Relaxed structures from a DFT study of interstitial H near the interface of amorphous ZrO2 on amorphous Al2O3

They can include metastable forms and reference structures, such as a clean host or a free molecule. Learned potentials proposed many of the starting structures, and made any amorphous part.

A periodic cell (Al52HO158Zr40, net moment 1 μB), relaxed in HSE06:
251
Lattice="11 0 0 0 11 0 0 0 23.5601" pbc="T T T"
Al 3.267 7.136 0.093
O 0.689 4.509 0.155
Zr 0.003 6.556 0.17
Zr 4.61 2.229 0.421
Zr 1.09 9.466 0.392
O 9.591 3.08 0.529
O 7.102 7.267 0.482
O 2.277 0.15 0.587
O 3.717 5.411 0.559
Zr 8.109 1.779 0.812
O 10.077 8.282 1.054
Zr 8.023 8.918 1.055
Zr 4.468 9.976 1.061
O 1.636 7.559 1.276
O 4.355 7.757 1.439
O 8.57 10.937 1.413
O 7.394 4.999 1.595
O 0.848 1.955 1.682
O 6.297 9.809 1.753
Zr 5.313 5.763 1.901
O 4.327 1.051 1.989
O 4.974 3.645 2.005
O 10.203 5.855 2.106
Zr 10.989 3.819 2.169
O 0.729 9.82 2.382
O 6.941 1.598 2.577
O 3.294 9.848 2.703
Zr 2.065 0.586 2.763
O 1.577 4.333 3.114
Zr 10.622 8.07 3.056
O 8.483 8.941 3.106
Zr 2.961 7.913 3.26
Zr 8.264 5.346 3.392
O 3.908 6.117 3.381
O 6.633 6.704 3.37
Zr 7.426 10.778 3.452
Zr 5.177 2.361 3.584
O 9.471 3.615 3.57
O 1.225 7.108 3.925
O 3.293 1.567 4.115
O 9.07 0.746 4.179
O 6.933 3.918 4.202
O 9.379 6.957 4.376
O 0.979 0.729 4.468
O 6.054 9.572 4.45
Zr 2.674 4.958 4.628
O 4.409 3.883 4.703
Zr 7.46 7.951 4.859
Zr 8.345 2.503 5.007
O 10.865 8.973 4.963
O 6.491 1.444 5.129
O 3.462 8.376 5.15
Zr 10.389 10.848 5.518
O 8.443 9.709 5.618
O 1.808 3.378 5.659
O 7.514 5.976 5.672
Zr 2.336 1.39 5.966
Zr 5.845 4.73 5.974
Zr 10.911 7.167 6.048
Zr 4.792 9.453 6.138
O 1.609 5.917 6.153
O 4.15 0.415 6.306
O 10.014 1.943 6.274
O 10.22 5.202 6.307
O 4.165 5.883 6.441
O 6.509 8.321 6.633
O 7.746 3.497 6.676
O 1.283 10.868 6.773
O 4.913 3.255 7.193
Zr 0.747 4.121 7.213
O 1.119 8.091 7.434
Zr 5.756 1.405 7.463
Zr 8.507 5.282 7.502
Zr 2.91 6.906 7.638
O 9.309 7.387 7.559
Zr 7.83 9.691 7.559
O 9.921 10.46 7.567
O 7.782 0.812 7.661
O 1.597 2.324 7.92
O 6.441 5.303 7.944
O 5.836 10.346 7.916
O 3.791 8.727 7.957
Zr 9.555 1.619 8.257
O 10.034 3.736 8.416
Zr 0.741 9.88 8.448
O 1.632 5.427 8.527
H 0.099 6.338 8.823
O 4.032 1.009 8.906
Zr 5.144 4.233 9.022
O 6.193 2.428 9.225
O 4.133 6.065 9.447
O 0.001 0.73 9.511
O 8.601 5.601 9.528
O 8.386 9.274 9.478
Zr 4.334 10.044 9.532
Zr 2.285 1.773 9.775
O 3.267 3.632 9.758
O 2.212 10.437 9.776
Zr 9.473 7.448 9.894
O 0.076 8.718 10.036
O 8.97 2.195 10.118
O 5.784 8.518 10.175
O 2.3 7.38 10.317
Zr 2.225 5.317 10.495
Zr 9.62 4.093 10.614
O 0.863 3.775 10.65
O 5.845 10.964 10.686
Zr 5.619 1.9 11.103
O 5.619 4.055 11.061
O 10.576 6.074 11.14
Zr 4.493 7.299 11.095
Zr 7.308 9.629 11.184
O 3.664 9.132 11.431
Zr 10.205 0.879 11.457
O 3.711 1.612 11.46
O 8.461 7.87 11.591
Zr 1.56 8.943 11.564
O 1.303 1.464 11.73
O 8.244 0.346 11.917
O 8.255 4.479 12.126
O 10.195 2.761 12.239
O 3.28 5.91 12.213
O 6.182 6.58 12.199
Al 6.538 4.849 12.271
O 10.97 10.128 12.282
Al 0.896 3.202 12.364
Al 2.738 1.231 12.915
O 6.47 2.104 12.924
Al 10.781 6.289 12.888
O 1.148 7.466 13.015
Al 7.569 7.364 13.112
O 0.696 4.798 13.234
O 6.979 9.115 13.154
O 2.115 10.487 13.403
Al 8.115 1.346 13.501
O 2.209 2.897 13.553
O 9.11 6.328 13.699
O 4.241 0.659 13.836
O 9.834 0.771 13.83
Al 2.766 6.59 13.815
O 6.628 4.645 14.032
Al 8.412 4.571 14.13
O 3.562 8.198 14.132
Al 0.321 10.686 14.056
Al 5.628 1.538 14.405
O 8.649 2.837 14.431
Al 3.579 10.027 14.433
O 7.035 0.468 14.701
O 4.394 5.888 14.669
Al 6.857 9.695 14.828
Al 1.516 4.079 14.852
O 6.782 7.343 14.9
O 0.84 1.195 15.097
Al 10.213 2.127 15.087
Al 4.915 7.557 15.188
Al 5.415 4.638 15.299
O 1.957 5.824 15.257
O 5.184 9.508 15.425
O 10.802 9.644 15.388
O 5.227 2.845 15.54
O 10.818 3.833 15.497
O 8.22 9.185 15.832
O 8.417 5.212 15.971
O 3.042 10.779 15.959
Al 8.195 7.316 16.087
Al 2.175 1.324 16.234
O 2.375 3.179 16.179
O 9.969 7.087 16.388
O 9.594 1.223 16.484
Al 9.309 10.425 16.541
Al 10.218 5.185 16.616
Al 0.044 8.464 16.682
O 4.334 7.387 16.852
Al 2.222 6.238 16.998
O 5.836 4.888 17.061
Al 4.338 10.312 17.174
Al 5.478 2.437 17.313
O 1.61 7.915 17.342
O 5.256 0.766 17.394
O 7.224 2.853 17.53
Al 7.624 4.659 17.507
O 0.685 5.497 17.55
Al 8.477 1.655 17.746
O 7.349 7.158 17.676
O 10.346 9.713 17.809
O 8.009 10.973 17.82
O 2.443 1.534 17.943
Al 2.506 3.376 17.972
Al 5.613 7.64 18.005
O 9.55 4.367 18.112
O 3.164 5.177 18.07
O 5.544 9.369 18.197
O 2.968 10.065 18.4
O 4.374 3.169 18.581
Al 4.872 4.987 18.628
Al 2.117 8.652 18.88
Al 6.901 10.218 18.917
O 1.133 3.542 19.147
Al 0.111 5.044 19.231
O 7.582 5.107 19.249
O 9.088 2.052 19.32
O 5.289 6.589 19.357
Al 10.669 10.376 19.425
Al 2.651 0.498 19.451
Al 7.99 6.937 19.46
O 9.721 6.82 19.67
O 7.655 8.822 19.71
O 0.828 0.628 19.76
Al 8.775 3.827 19.775
O 0.65 8.973 19.834
O 1.103 6.224 20.181
O 3.013 7.916 20.181
O 6.665 0.411 20.28
Al 0.965 2.306 20.401
O 5.3 4.435 20.449
O 2.718 1.997 20.47
Al 3.939 3.216 20.586
Al 10.989 7.538 20.606
O 9.419 10.786 20.571
Al 8.223 1.274 20.714
O 10.216 4.216 20.748
O 3.709 10.626 20.767
O 7.786 3.031 21.047
Al 2.666 6.306 21.023
Al 5.682 6.076 21.176
O 7.237 6.941 21.176
Al 5.235 0.27 21.446
O 2.949 4.523 21.361
Al 7.217 8.676 21.415
Al 3.929 8.873 21.396
O 5.024 2.222 21.606
O 5.631 9.354 21.689
Al 6.339 3.456 21.851
O 4.29 6.948 21.944
O 0.419 2.408 22.112
O 0.032 8.046 22.309
Al 9.49 10.629 22.322
O 8.431 1.015 22.488
Al 10.306 3.845 22.565
O 6.345 5.064 22.595
O 8.364 9.299 22.597
O 1.921 6.347 22.678
O 9.38 5.49 22.958
Al 2.458 4.546 23.128
O 3.09 8.926 23.063
O 0.023 10.941 23.08
O 5.05 0.335 23.225
Al 1.237 1.54 23.51
O 6.546 2.686 23.509
O 2.738 2.776 23.453
Al 7.707 5.707 23.519

A periodic cell (Al52HO158Zr40, charge -1), relaxed in HSE06:
251
Lattice="11 0 0 0 11 0 0 0 23.5601" pbc="T T T"
Al 3.259 7.133 0.106
O 0.697 4.495 0.16
Zr 0.019 6.546 0.191
Zr 4.615 2.209 0.43
Zr 1.091 9.45 0.425
O 9.593 3.067 0.523
O 7.135 7.264 0.471
O 2.282 0.128 0.612
O 3.72 5.399 0.557
Zr 8.113 1.76 0.831
O 10.107 8.264 1.096
Zr 8.045 8.912 1.079
Zr 4.467 9.967 1.083
O 1.687 7.559 1.219
O 8.601 10.919 1.381
O 4.37 7.746 1.451
O 7.394 4.985 1.622
O 0.835 1.931 1.68
O 6.305 9.811 1.747
Zr 5.311 5.731 1.904
O 4.324 1.032 1.999
O 4.97 3.616 2.004
O 10.222 5.837 2.129
Zr 10.965 3.799 2.168
O 0.732 9.806 2.409
O 6.931 1.568 2.56
Zr 2.038 0.566 2.783
O 3.309 9.837 2.752
O 1.571 4.279 3.098
Zr 10.641 8.02 3.122
O 8.445 8.929 3.123
Zr 3.025 7.892 3.293
O 3.928 6.077 3.384
O 6.611 6.692 3.356
O 9.428 3.568 3.538
Zr 8.238 5.314 3.454
Zr 7.398 10.757 3.489
Zr 5.159 2.326 3.587
O 1.309 7.086 3.777
O 9.076 0.722 4.134
O 3.252 1.556 4.118
O 6.888 3.87 4.213
O 9.336 6.947 4.393
O 5.97 9.528 4.423
O 0.947 0.741 4.483
Zr 2.618 4.943 4.627
O 4.349 3.813 4.698
Zr 7.397 7.926 4.852
Zr 8.338 2.454 5
O 10.835 8.907 5.011
O 6.512 1.355 5.079
O 3.4 8.296 5.297
Zr 10.369 10.819 5.508
O 7.469 5.924 5.63
O 8.359 9.738 5.586
O 1.744 3.445 5.727
Zr 2.293 1.459 5.983
Zr 5.777 4.692 5.959
O 1.453 5.984 6.068
Zr 4.776 9.512 6.149
O 10.065 5.097 6.169
Zr 10.669 7.127 6.247
O 4.126 0.468 6.312
O 9.928 1.853 6.267
O 4.108 5.859 6.271
O 6.446 8.309 6.613
O 7.683 3.411 6.702
O 1.26 10.939 6.803
O 4.888 3.26 7.228
Zr 0.717 4.301 7.321
Zr 2.851 7.044 7.315
O 1.059 8.153 7.415
Zr 5.747 1.415 7.519
Zr 8.465 5.176 7.497
O 9.065 7.493 7.532
O 9.898 10.406 7.539
Zr 7.813 9.633 7.556
O 7.758 0.77 7.737
O 6.405 5.314 7.896
O 5.814 10.328 7.892
O 1.564 2.406 7.979
O 3.77 8.76 7.952
H 10.833 6.077 8.144
Zr 9.526 1.591 8.262
O 9.989 3.712 8.398
O 2.091 5.434 8.392
Zr 0.725 9.898 8.456
O 4.045 0.992 8.903
Zr 5.178 4.26 9.081
O 6.203 2.444 9.248
O 10.934 0.683 9.517
O 8.559 5.579 9.528
O 8.394 9.287 9.491
Zr 4.331 10.024 9.559
O 4.33 6.04 9.723
Zr 2.335 1.803 9.757
O 3.352 3.587 9.833
O 2.203 10.441 9.791
Zr 9.46 7.431 9.872
O 0.075 8.687 10.021
O 8.976 2.217 10.137
O 5.785 8.536 10.23
Zr 2.338 5.382 10.416
O 2.339 7.413 10.395
O 0.893 3.886 10.615
Zr 9.632 4.12 10.611
O 5.894 10.982 10.63
Zr 5.654 1.896 11.138
O 5.7 4.016 11.111
O 10.538 6.109 11.129
Zr 4.526 7.33 11.245
Zr 7.328 9.645 11.179
Zr 10.207 0.917 11.46
O 3.76 1.557 11.482
O 3.672 9.204 11.475
O 8.466 7.867 11.572
Zr 1.573 8.974 11.551
O 1.333 1.519 11.685
O 8.247 0.373 11.937
O 10.242 2.801 12.226
O 8.296 4.499 12.171
Al 0.938 3.268 12.322
Al 6.576 4.853 12.308
O 3.273 5.895 12.261
O 6.219 6.582 12.266
O 10.973 10.159 12.277
Al 2.744 1.247 12.91
Al 10.787 6.315 12.874
O 6.478 2.091 12.974
O 1.143 7.494 13.037
Al 7.613 7.382 13.122
O 7.017 9.124 13.165
O 0.687 4.825 13.253
O 2.114 10.507 13.405
Al 8.118 1.341 13.53
O 2.214 2.917 13.542
O 9.126 6.365 13.722
O 9.845 0.785 13.84
Al 2.732 6.599 13.82
O 4.231 0.673 13.88
O 6.656 4.645 14.067
Al 8.443 4.578 14.14
O 3.582 8.194 14.117
Al 0.326 10.694 14.053
Al 5.634 1.525 14.446
O 8.668 2.84 14.445
Al 3.577 10.031 14.431
O 7.048 0.455 14.737
O 4.404 5.887 14.701
Al 1.52 4.083 14.849
Al 6.87 9.676 14.847
O 6.793 7.37 14.925
O 0.854 1.201 15.101
Al 10.231 2.133 15.094
Al 4.921 7.553 15.199
Al 5.43 4.639 15.315
O 1.961 5.827 15.274
O 5.187 9.507 15.431
O 10.814 9.653 15.395
O 10.83 3.837 15.511
O 5.237 2.85 15.561
O 8.242 9.185 15.853
O 8.438 5.222 15.984
O 3.03 10.749 15.97
Al 8.214 7.316 16.099
Al 2.192 1.315 16.234
O 2.383 3.175 16.179
O 9.988 7.091 16.408
O 9.612 1.227 16.494
Al 10.237 5.188 16.628
Al 9.328 10.429 16.551
Al 0.061 8.471 16.688
O 4.34 7.403 16.867
Al 2.235 6.235 17.011
O 5.857 4.893 17.076
Al 4.35 10.293 17.169
Al 5.49 2.429 17.323
O 5.254 0.761 17.363
O 1.622 7.912 17.352
O 7.237 2.848 17.54
Al 7.642 4.655 17.515
O 0.702 5.493 17.564
O 7.367 7.159 17.691
Al 8.496 1.655 17.756
O 10.367 9.718 17.819
O 8.027 10.974 17.832
O 2.461 1.528 17.944
Al 2.518 3.37 17.973
Al 5.628 7.638 18.016
O 9.565 4.36 18.118
O 3.182 5.169 18.073
O 5.571 9.369 18.203
O 2.987 10.054 18.408
O 4.391 3.162 18.59
Al 4.89 4.982 18.639
Al 2.131 8.646 18.893
Al 6.931 10.206 18.933
O 1.146 3.533 19.152
Al 0.126 5.039 19.242
O 9.106 2.051 19.33
O 7.599 5.103 19.255
O 5.301 6.584 19.364
Al 10.684 10.369 19.441
Al 2.671 0.49 19.454
Al 8.01 6.931 19.468
O 9.742 6.807 19.676
O 7.69 8.817 19.725
O 0.849 0.619 19.763
Al 8.791 3.825 19.785
O 0.662 8.964 19.847
O 1.125 6.221 20.178
O 3.031 7.911 20.189
O 6.681 0.41 20.28
Al 0.985 2.296 20.407
O 2.737 1.989 20.47
O 5.319 4.429 20.458
Al 3.959 3.206 20.59
Al 0.005 7.525 20.621
O 9.437 10.788 20.585
Al 8.238 1.272 20.723
O 10.231 4.217 20.755
O 3.728 10.62 20.768
Al 2.687 6.297 21.029
O 7.799 3.03 21.052
Al 5.7 6.067 21.19
O 7.251 6.931 21.172
O 2.965 4.509 21.36
Al 7.242 8.662 21.432
Al 3.949 8.865 21.406
Al 5.253 0.259 21.453
O 5.042 2.21 21.606
O 5.656 9.347 21.677
Al 6.355 3.445 21.868
O 4.305 6.937 21.948
O 0.43 2.399 22.113
O 0.03 8.027 22.322
Al 9.495 10.63 22.343
O 8.431 1.012 22.491
Al 10.317 3.839 22.572
O 6.366 5.056 22.608
O 8.389 9.287 22.605
O 1.928 6.325 22.668
O 9.392 5.477 22.973
Al 2.464 4.53 23.128
O 3.118 8.926 23.063
O 0.041 10.935 23.079
O 5.049 0.317 23.23
Al 1.236 1.516 23.516
O 6.551 2.671 23.516
O 2.744 2.756 23.451
Al 7.725 5.69 23.552

A periodic cell (Al52HO158Zr40, charge -1), relaxed in HSE06:
251
Lattice="11 0 0 0 11 0 0 0 23.5601" pbc="T T T"
Al 3.267 7.14 0.128
O 0.709 4.511 0.184
Zr 0.013 6.558 0.191
Zr 4.632 2.223 0.441
O 9.609 3.079 0.549
O 7.163 7.297 0.451
Zr 1.094 9.469 0.456
O 2.282 0.149 0.622
O 3.719 5.413 0.58
Zr 8.125 1.779 0.825
O 10.121 8.292 1.089
Zr 8.065 8.936 1.075
Zr 4.489 9.97 1.093
O 1.664 7.545 1.296
O 8.62 10.933 1.355
O 4.375 7.752 1.465
O 7.383 5.02 1.62
O 0.874 1.968 1.706
O 6.325 9.821 1.771
O 4.332 1.053 2.013
O 4.976 3.644 2.008
Zr 5.278 5.753 1.967
O 10.232 5.87 2.132
Zr 0.018 3.83 2.213
O 0.766 9.788 2.443
O 6.939 1.589 2.54
O 3.319 9.854 2.727
Zr 2.094 0.6 2.799
Zr 10.62 8.016 3.118
O 8.49 8.923 3.125
O 1.559 4.323 3.225
Zr 2.95 7.924 3.311
Zr 8.242 5.325 3.434
O 3.876 6.128 3.418
O 6.61 6.688 3.414
Zr 7.398 10.776 3.499
Zr 5.186 2.379 3.606
O 9.467 3.611 3.574
O 1.243 7.049 4.005
O 9.103 0.72 4.109
O 3.291 1.616 4.134
O 6.916 3.89 4.207
O 9.367 6.92 4.407
O 0.997 0.746 4.49
O 6.04 9.532 4.463
O 4.396 3.92 4.691
Zr 2.651 4.998 4.751
Zr 7.451 7.942 4.883
O 6.542 1.355 5.03
Zr 8.358 2.459 4.984
O 10.845 8.929 5.001
O 3.442 8.412 5.175
Zr 10.39 10.836 5.499
O 8.409 9.748 5.605
O 7.533 5.939 5.7
O 1.824 3.442 5.798
Zr 2.341 1.438 6.004
Zr 5.829 4.732 6.01
Zr 10.903 7.123 6.148
Zr 4.785 9.473 6.184
O 4.146 0.431 6.294
O 9.954 1.832 6.256
O 10.283 5.168 6.38
O 1.644 5.944 6.372
O 4.226 5.938 6.463
O 7.768 3.429 6.658
O 6.524 8.306 6.654
O 1.274 10.908 6.799
O 4.815 3.231 7.154
Zr 0.877 4.2 7.489
Zr 8.518 5.191 7.513
O 1.128 8.12 7.451
Zr 5.713 1.41 7.558
O 9.332 7.364 7.611
Zr 7.812 9.707 7.562
O 9.91 10.43 7.56
O 7.757 0.815 7.738
Zr 2.964 6.96 7.768
O 5.842 10.336 7.911
O 1.632 2.304 7.992
O 6.452 5.161 7.966
O 3.821 8.79 8
Zr 9.549 1.581 8.249
O 10.016 3.653 8.405
Zr 0.731 9.857 8.424
O 2.527 4.975 8.601
H 0.353 5.757 8.826
O 4.042 0.927 8.878
Zr 4.88 4.306 8.975
O 6.1 2.521 9.201
O 4.427 6.281 9.431
O 10.978 0.703 9.534
O 8.651 5.577 9.543
O 8.368 9.249 9.466
Zr 4.368 10.05 9.676
Zr 2.27 1.627 9.818
O 2.17 10.386 9.808
O 2.146 7.421 9.899
Zr 9.466 7.453 9.86
O 8.977 2.182 10.146
O 0.013 8.749 10.061
O 3.569 3.143 10.184
O 5.82 8.606 10.295
O 0.855 3.728 10.546
Zr 1.797 5.604 10.453
O 5.964 0.095 10.603
Zr 9.635 4.042 10.579
Zr 5.317 2.032 10.986
O 5.634 4.199 11.006
O 10.7 6.094 11.132
Zr 4.655 7.184 11.142
Zr 7.333 9.705 11.182
O 3.663 0.958 11.444
O 3.596 8.945 11.4
Zr 10.199 0.918 11.472
Zr 1.517 8.995 11.525
O 8.518 7.885 11.589
O 1.296 1.469 11.754
O 8.275 0.374 11.947
O 8.33 4.487 12.148
O 3.134 6.051 12.085
Al 6.613 4.811 12.248
O 6.281 6.565 12.237
O 10.249 2.801 12.255
Al 0.966 3.222 12.301
O 10.972 10.151 12.287
O 6.346 2.135 12.828
Al 2.703 1.143 12.929
Al 10.787 6.303 12.9
O 1.121 7.506 12.982
Al 7.63 7.399 13.113
O 0.766 4.826 13.176
O 7.009 9.133 13.156
O 2.089 10.431 13.424
Al 8.06 1.386 13.462
O 2.271 2.9 13.499
O 9.149 6.346 13.71
O 9.813 0.782 13.838
Al 2.736 6.626 13.767
O 4.155 0.694 13.961
O 6.659 4.646 14.021
Al 8.438 4.581 14.128
Al 0.3 10.688 14.058
O 3.547 8.2 14.152
Al 5.58 1.59 14.345
O 8.626 2.84 14.415
Al 3.552 10.012 14.473
O 4.402 5.894 14.588
O 6.986 0.517 14.658
Al 1.545 4.074 14.811
Al 6.847 9.745 14.813
O 6.799 7.342 14.901
Al 10.205 2.136 15.05
O 0.855 1.207 15.06
O 1.966 5.834 15.23
Al 4.923 7.557 15.164
Al 5.431 4.662 15.267
O 10.82 3.858 15.434
O 5.184 9.511 15.416
O 10.791 9.658 15.403
O 5.225 2.878 15.524
O 8.208 9.224 15.823
O 8.436 5.213 15.966
O 2.986 10.714 16.005
Al 8.194 7.355 16.091
Al 2.18 1.309 16.222
O 2.367 3.17 16.16
O 9.965 7.11 16.396
O 9.608 1.246 16.476
Al 9.317 10.445 16.539
Al 10.225 5.189 16.602
Al 0.047 8.482 16.7
O 4.346 7.376 16.829
O 5.848 4.917 17.037
Al 2.228 6.246 16.977
Al 4.328 10.309 17.188
Al 5.478 2.438 17.283
O 5.233 0.772 17.371
O 1.615 7.921 17.352
O 7.224 2.859 17.512
Al 7.628 4.66 17.491
O 0.691 5.504 17.531
Al 8.486 1.671 17.737
O 7.357 7.184 17.677
O 10.348 9.735 17.819
O 8.008 10.991 17.811
O 2.444 1.53 17.934
Al 2.515 3.372 17.956
O 3.168 5.177 18.038
Al 5.614 7.642 17.992
O 9.569 4.362 18.102
O 5.554 9.372 18.194
O 2.979 10.061 18.436
O 4.385 3.177 18.555
Al 4.875 4.991 18.608
Al 2.117 8.651 18.902
Al 6.916 10.22 18.919
O 1.146 3.549 19.138
Al 0.122 5.051 19.222
O 7.596 5.115 19.228
O 9.095 2.059 19.312
O 5.282 6.592 19.342
Al 10.675 10.387 19.442
Al 2.658 0.506 19.462
Al 8.003 6.947 19.451
O 9.736 6.807 19.661
O 7.686 8.838 19.713
O 0.838 0.639 19.772
Al 8.788 3.835 19.771
O 0.643 8.971 19.841
O 1.12 6.226 20.177
O 3.013 7.927 20.206
O 6.671 0.416 20.276
Al 0.974 2.324 20.41
O 5.302 4.442 20.438
O 2.729 2.014 20.459
Al 3.95 3.227 20.596
Al 10.992 7.529 20.616
O 9.432 10.805 20.586
Al 8.23 1.283 20.71
O 10.233 4.206 20.752
O 3.712 10.638 20.792
O 7.782 3.041 21.024
Al 2.675 6.313 21.044
O 7.239 6.949 21.147
Al 5.69 6.08 21.171
O 2.956 4.526 21.375
Al 7.238 8.679 21.424
Al 3.937 8.879 21.422
Al 5.248 0.272 21.458
O 5.035 2.226 21.608
O 5.646 9.358 21.68
Al 6.352 3.458 21.858
O 4.301 6.947 21.95
O 0.442 2.415 22.128
O 0.019 8.021 22.316
Al 9.496 10.654 22.347
O 8.441 1.045 22.479
Al 10.321 3.845 22.59
O 6.37 5.072 22.581
O 8.386 9.311 22.594
O 1.929 6.35 22.691
O 9.391 5.479 22.979
Al 2.47 4.544 23.145
O 3.106 8.926 23.09
O 0.043 10.939 23.095
O 5.063 0.329 23.24
Al 1.251 1.54 23.535
O 6.558 2.696 23.509
O 2.76 2.773 23.463
Al 7.713 5.708 23.545
